Relaxed surfaces of TaRuTe4 (C2/m)

Miller indices refer to the conventional cell with roughly a = 14.5 Å, b = 3.8 Å, c = 12.4 Å, beta = 110.2°. A slab's termination, or an adsorbate's site, needn't be the most stable one. Unless it was free, the lattice is the bulk crystal's, which may come from another functional.

A (100) slab (4 Ru, 4 Ta and 16 Te atoms), relaxed in RPBE:
24
Lattice="3.7147 0 0 0 12.5383 0 0 0 26.1933" pbc="T T F"
Te 0 0.327 6.334
Te 0 6.327 6.483
Te 1.857 9.607 6.911
Te 1.857 3.411 7.022
Ru 1.857 5.815 8.342
Ta 1.857 12.224 8.292
Ru 0 1.987 8.485
Ta 0 8.116 8.536
Te 0 4.391 9.804
Te 0 10.732 9.918
Te 1.857 1.476 10.344
Te 1.857 7.473 10.495
Te 1.857 11.224 15.699
Te 1.857 4.682 15.85
Te 0 7.965 16.276
Te 0 1.767 16.389
Ru 0 4.172 17.708
Ta 0 10.581 17.657
Ru 1.857 0.343 17.852
Ta 1.857 6.473 17.901
Te 1.857 2.748 19.171
Te 1.857 9.09 19.283
Te 0 12.37 19.71
Te 0 5.831 19.86

A (100) slab with H added as an adsorbate (1 H, 8 Ru, 8 Ta and 32 Te atoms), relaxed in RPBE with the first 24 atoms held:
49
Lattice="7.4295 0 0 0 12.5383 0 0 0 26.1933" pbc="T T F"
Te 0 0.327 5.084
Te 3.715 0.327 5.084
Te 0 6.327 5.233
Te 3.715 6.327 5.233
Te 1.857 9.607 5.661
Te 5.572 9.607 5.661
Te 1.857 3.411 5.772
Te 5.572 3.411 5.772
Ta 1.857 12.224 7.042
Ta 5.572 12.224 7.042
Ru 1.857 5.815 7.092
Ru 5.572 5.815 7.092
Ru 0 1.987 7.235
Ru 3.715 1.987 7.235
Ta 0 8.116 7.286
Ta 3.715 8.116 7.286
Te 0 4.391 8.554
Te 3.715 4.391 8.554
Te 0 10.732 8.668
Te 3.715 10.732 8.668
Te 1.857 1.476 9.094
Te 5.572 1.476 9.094
Te 1.857 7.473 9.245
Te 5.572 7.473 9.245
Te 5.662 11.064 14.426
Te 5.654 4.66 14.526
Te 1.939 11.094 14.474
Te 1.945 4.424 14.728
Te 0.13 7.824 15.08
Te 3.754 7.826 15.078
Te 3.847 1.544 15.182
Te 0.04 1.56 15.162
Ta 0.038 10.454 16.421
Ta 3.848 10.461 16.413
Ru 3.98 3.961 16.495
Ru 7.334 3.965 16.491
Ru 5.673 0.142 16.634
Ru 1.931 0.199 16.608
Ta 1.943 6.204 16.734
Ta 5.655 6.361 16.661
Te 1.938 2.625 17.845
Te 1.947 8.866 17.858
Te 5.662 2.468 18.016
Te 5.654 8.919 18.087
Te 0.119 12.153 18.517
Te 3.771 12.172 18.496
Te 0.041 5.637 18.65
Te 3.843 5.633 18.652
H 1.95 9.113 19.547

A (100) slab with H added as an adsorbate (1 H, 8 Ru, 8 Ta and 32 Te atoms), relaxed in RPBE with the first 24 atoms held:
49
Lattice="7.4295 0 0 0 12.5383 0 0 0 26.1933" pbc="T T F"
Te 0 0.327 5.084
Te 3.715 0.327 5.084
Te 0 6.327 5.233
Te 3.715 6.327 5.233
Te 1.857 9.607 5.661
Te 5.572 9.607 5.661
Te 1.857 3.411 5.772
Te 5.572 3.411 5.772
Ta 1.857 12.224 7.042
Ta 5.572 12.224 7.042
Ru 1.857 5.815 7.092
Ru 5.572 5.815 7.092
Ru 0 1.987 7.235
Ru 3.715 1.987 7.235
Ta 0 8.116 7.286
Ta 3.715 8.116 7.286
Te 0 4.391 8.554
Te 3.715 4.391 8.554
Te 0 10.732 8.668
Te 3.715 10.732 8.668
Te 1.857 1.476 9.094
Te 5.572 1.476 9.094
Te 1.857 7.473 9.245
Te 5.572 7.473 9.245
Te 1.795 11.795 14.315
Te 5.634 11.795 14.315
Te 1.892 5.274 14.401
Te 5.538 5.274 14.401
Te 3.715 8.539 14.808
Te 0 2.45 14.881
Te 0 8.541 14.879
Te 3.715 2.273 15.079
Ta 3.715 11.168 16.189
Ru 3.715 4.719 16.301
Ru 0 4.788 16.267
Ta 0 11.069 16.327
Ru 1.647 0.971 16.434
Ru 5.783 0.971 16.434
Ta 1.885 7.029 16.468
Ta 5.544 7.029 16.468
Te 1.805 3.382 17.739
Te 5.624 3.382 17.739
H 0 9.863 17.778
Te 2.05 9.572 17.92
Te 5.38 9.572 17.92
Te 3.715 0.467 18.166
Te 0 0.272 18.428
Te 0 6.43 18.429
Te 3.715 6.334 18.453

A (100) slab with H added as an adsorbate (1 H, 8 Ru, 8 Ta and 32 Te atoms), relaxed in RPBE with the first 24 atoms held:
49
Lattice="7.4295 0 0 0 12.5383 0 0 0 26.1933" pbc="T T F"
Te 0 0.327 5.084
Te 3.715 0.327 5.084
Te 0 6.327 5.233
Te 3.715 6.327 5.233
Te 1.857 9.607 5.661
Te 5.572 9.607 5.661
Te 1.857 3.411 5.772
Te 5.572 3.411 5.772
Ta 1.857 12.224 7.042
Ta 5.572 12.224 7.042
Ru 1.857 5.815 7.092
Ru 5.572 5.815 7.092
Ru 0 1.987 7.235
Ru 3.715 1.987 7.235
Ta 0 8.116 7.286
Ta 3.715 8.116 7.286
Te 0 4.391 8.554
Te 3.715 4.391 8.554
Te 0 10.732 8.668
Te 3.715 10.732 8.668
Te 1.857 1.476 9.094
Te 5.572 1.476 9.094
Te 1.857 7.473 9.245
Te 5.572 7.473 9.245
Te 1.857 4.807 14.879
Te 1.857 11.185 14.875
Te 5.572 11.21 14.87
Te 5.572 4.587 15.113
Te 3.749 7.979 15.438
Te 7.396 7.979 15.438
Te 0.063 1.679 15.555
Te 3.652 1.679 15.555
Ru 0.199 4.106 16.857
Ru 3.516 4.106 16.857
Ta 3.754 10.546 16.862
Ta 7.39 10.546 16.862
Ru 5.572 0.34 16.984
Ta 1.857 6.51 17.011
Ru 1.857 0.274 17.065
Ta 5.572 6.439 17.079
H 1.857 11.23 17.59
Te 5.572 2.798 18.198
Te 1.857 2.637 18.414
Te 1.857 9.009 18.525
Te 5.572 9.032 18.501
Te 3.806 12.356 18.923
Te 7.339 12.356 18.923
Te 0.033 5.803 18.996
Te 3.682 5.803 18.996

A (100) slab (8 Ru, 8 Ta and 32 Te atoms), relaxed in RPBE with the first 24 atoms held:
48
Lattice="7.4295 0 0 0 12.5383 0 0 0 26.1933" pbc="T T F"
Te 0 0.327 5.084
Te 3.715 0.327 5.084
Te 0 6.327 5.233
Te 3.715 6.327 5.233
Te 1.857 9.607 5.661
Te 5.572 9.607 5.661
Te 1.857 3.411 5.772
Te 5.572 3.411 5.772
Ta 1.857 12.224 7.042
Ta 5.572 12.224 7.042
Ru 1.857 5.815 7.092
Ru 5.572 5.815 7.092
Ru 0 1.987 7.235
Ru 3.715 1.987 7.235
Ta 0 8.116 7.286
Ta 3.715 8.116 7.286
Te 0 4.391 8.554
Te 3.715 4.391 8.554
Te 0 10.732 8.668
Te 3.715 10.732 8.668
Te 1.857 1.476 9.094
Te 5.572 1.476 9.094
Te 1.857 7.473 9.245
Te 5.572 7.473 9.245
Te 5.659 4.248 14.768
Te 5.73 10.634 14.783
Te 1.949 10.661 14.772
Te 2.007 4.07 14.965
Te 0.077 1.247 15.338
Te 0.153 7.416 15.284
Te 3.806 7.431 15.286
Te 3.888 1.108 15.532
Ru 7.378 3.59 16.721
Ta 3.832 10.021 16.7
Ru 4.001 3.544 16.762
Ta 0.131 9.953 16.762
Ta 1.987 5.905 16.937
Ta 5.689 5.977 16.875
Ru 5.87 12.336 16.922
Ru 1.818 12.382 16.88
Te 1.933 2.283 18.11
Te 5.742 2.142 18.305
Te 2.013 8.495 18.353
Te 5.668 8.512 18.355
Te 3.812 11.849 18.677
Te 0.09 5.296 18.855
Te 3.871 5.268 18.865
Te 0.16 11.675 18.872

A (100) slab with CO added as an adsorbate (1 C, 1 O, 8 Ru, 8 Ta and 32 Te atoms), relaxed in RPBE with the first 24 atoms held:
50
Lattice="7.4295 0 0 0 12.5383 0 0 0 26.1933" pbc="T T F"
Te 0 0.327 5.084
Te 3.715 0.327 5.084
Te 0 6.327 5.233
Te 3.715 6.327 5.233
Te 1.857 9.607 5.661
Te 5.572 9.607 5.661
Te 1.857 3.411 5.772
Te 5.572 3.411 5.772
Ta 1.857 12.224 7.042
Ta 5.572 12.224 7.042
Ru 1.857 5.815 7.092
Ru 5.572 5.815 7.092
Ru 0 1.987 7.235
Ru 3.715 1.987 7.235
Ta 0 8.116 7.286
Ta 3.715 8.116 7.286
Te 0 4.391 8.554
Te 3.715 4.391 8.554
Te 0 10.732 8.668
Te 3.715 10.732 8.668
Te 1.857 1.476 9.094
Te 5.572 1.476 9.094
Te 1.857 7.473 9.245
Te 5.572 7.473 9.245
Te 1.891 11.209 14.407
Te 5.539 11.209 14.407
Te 1.823 4.686 14.513
Te 5.607 4.686 14.513
Te 0 7.961 14.95
Te 3.715 1.848 14.988
Te 3.715 7.949 14.957
Te 0 1.696 15.179
Ta 0 10.586 16.323
Ru 0 4.142 16.411
Ru 3.715 4.189 16.369
Ta 3.715 10.519 16.394
Ru 2.042 0.374 16.541
Ru 5.387 0.374 16.541
Ta 1.848 6.46 16.57
Ta 5.581 6.46 16.57
Te 1.905 2.795 17.854
Te 5.525 2.795 17.854
Te 1.827 9.057 17.978
Te 5.603 9.057 17.978
Te 0 12.438 18.287
Te 0 5.808 18.542
Te 3.715 5.84 18.528
Te 3.715 12.246 18.515
C 0 8.885 22.529
O 0 10.024 22.549

A (100) slab (8 Ru, 8 Ta and 32 Te atoms), relaxed in RPBE with the first 24 atoms held:
48
Lattice="7.4295 0 0 0 12.5383 0 0 0 26.1933" pbc="T T F"
Te 0 0.327 5.084
Te 3.715 0.327 5.084
Te 0 6.327 5.233
Te 3.715 6.327 5.233
Te 1.857 9.607 5.661
Te 5.572 9.607 5.661
Te 1.857 3.411 5.772
Te 5.572 3.411 5.772
Ta 1.857 12.224 7.042
Ta 5.572 12.224 7.042
Ru 1.857 5.815 7.092
Ru 5.572 5.815 7.092
Ru 0 1.987 7.235
Ru 3.715 1.987 7.235
Ta 0 8.116 7.286
Ta 3.715 8.116 7.286
Te 0 4.391 8.554
Te 3.715 4.391 8.554
Te 0 10.732 8.668
Te 3.715 10.732 8.668
Te 1.857 1.476 9.094
Te 5.572 1.476 9.094
Te 1.857 7.473 9.245
Te 5.572 7.473 9.245
Te 1.891 11.209 14.407
Te 5.539 11.209 14.407
Te 1.823 4.686 14.513
Te 5.607 4.686 14.513
Te 0 7.961 14.95
Te 3.715 1.848 14.988
Te 3.715 7.949 14.957
Te 0 1.696 15.179
Ta 0 10.586 16.323
Ru 0 4.142 16.411
Ru 3.715 4.189 16.369
Ta 3.715 10.519 16.394
Ru 2.042 0.374 16.541
Ru 5.387 0.374 16.541
Ta 1.848 6.46 16.57
Ta 5.581 6.46 16.57
Te 1.905 2.795 17.854
Te 5.525 2.795 17.854
Te 1.827 9.057 17.978
Te 5.603 9.057 17.978
Te 0 12.438 18.287
Te 0 5.808 18.542
Te 3.715 5.84 18.528
Te 3.715 12.246 18.515

A (100) slab with CO added as an adsorbate (1 C, 1 O, 8 Ru, 8 Ta and 32 Te atoms), relaxed in RPBE with the first 24 atoms held:
50
Lattice="7.4295 0 0 0 12.5383 0 0 0 26.1933" pbc="T T F"
Te 0 0.327 5.084
Te 3.715 0.327 5.084
Te 0 6.327 5.233
Te 3.715 6.327 5.233
Te 1.857 9.607 5.661
Te 5.572 9.607 5.661
Te 1.857 3.411 5.772
Te 5.572 3.411 5.772
Ta 1.857 12.224 7.042
Ta 5.572 12.224 7.042
Ru 1.857 5.815 7.092
Ru 5.572 5.815 7.092
Ru 0 1.987 7.235
Ru 3.715 1.987 7.235
Ta 0 8.116 7.286
Ta 3.715 8.116 7.286
Te 0 4.391 8.554
Te 3.715 4.391 8.554
Te 0 10.732 8.668
Te 3.715 10.732 8.668
Te 1.857 1.476 9.094
Te 5.572 1.476 9.094
Te 1.857 7.473 9.245
Te 5.572 7.473 9.245
Te 5.564 4.464 14.507
Te 5.635 10.848 14.524
Te 1.853 10.876 14.514
Te 1.912 4.288 14.704
Te 0.056 7.632 15.023
Te 3.711 7.647 15.025
Te 7.411 1.463 15.076
Te 3.793 1.323 15.269
Ta 3.737 10.237 16.442
Ru 3.906 3.761 16.501
Ru 7.283 3.808 16.459
Ta 0.036 10.167 16.504
Ru 1.722 0.059 16.619
Ta 5.593 6.191 16.614
Ru 5.776 0.012 16.661
Ta 1.892 6.122 16.676
Te 1.836 2.497 17.851
Te 5.648 2.358 18.043
Te 1.918 8.711 18.094
Te 5.572 8.727 18.095
Te 3.717 12.069 18.415
Te 3.776 5.483 18.605
Te 7.424 5.511 18.594
Te 0.065 11.893 18.613
C 3.484 2.217 22.728
O 2.922 3.16 23.037
